Relaxed crystal structures

Y3Co2Ga9 (Immm), relaxed in r2SCAN:
{"group": "Immm", "cell": {"a": 4.164, "b": 9.42, "c": 12.238}, "sites": [["Y", "2a", 0, 0, 0], ["Y", "4i", 0, 0, 0.3042], ["Co", "4h", 0, 0.1797, 0.5], ["Ga", "2d", 0.5, 0, 0.5], ["Ga", "8l", 0, 0.2835, 0.131], ["Ga", "8l", 0, 0.3624, 0.3488]]}

Gd3Ni2Ga9 (Immm), relaxed in r2SCAN:
{"group": "Immm", "cell": {"a": 4.157, "b": 9.784, "c": 12.114}, "sites": [["Gd", "2a", 0, 0, 0], ["Gd", "4i", 0, 0, 0.3184], ["Ni", "4h", 0, 0.2212, 0.5], ["Ga", "2d", 0.5, 0, 0.5], ["Ga", "8l", 0, 0.2797, 0.1242], ["Ga", "8l", 0, 0.3681, 0.3383]]}

Y3Ni2Al9 (Immm), relaxed in r2SCAN:
{"group": "Immm", "cell": {"a": 4.201, "b": 9.894, "c": 12.108}, "sites": [["Y", "2a", 0, 0, 0], ["Y", "4i", 0, 0, 0.3127], ["Ni", "4h", 0, 0.2118, 0.5], ["Al", "2d", 0.5, 0, 0.5], ["Al", "8l", 0, 0.2815, 0.1198], ["Al", "8l", 0, 0.3646, 0.3422]]}

Y3Ni2GaAl8 (Immm), no spin, relaxed in r2SCAN:
{"group": "Immm", "cell": {"a": 4.2, "b": 9.922, "c": 12.097}, "sites": [["Y", "2a", 0, 0, 0], ["Y", "4i", 0, 0, 0.3193], ["Ni", "4h", 0, 0.2249, 0.5], ["Ga", "2d", 0.5, 0, 0.5], ["Al", "8l", 0, 0.2809, 0.1165], ["Al", "8l", 0, 0.3647, 0.3366]]}

Y3Co2Al9 (Immm), relaxed in r2SCAN:
{"group": "Immm", "cell": {"a": 4.249, "b": 9.653, "c": 12.151}, "sites": [["Y", "2a", 0, 0, 0], ["Y", "4i", 0, 0, 0.302], ["Co", "4h", 0, 0.18, 0.5], ["Al", "2d", 0.5, 0, 0.5], ["Al", "8l", 0, 0.2834, 0.1245], ["Al", "8l", 0, 0.36, 0.3511]]}
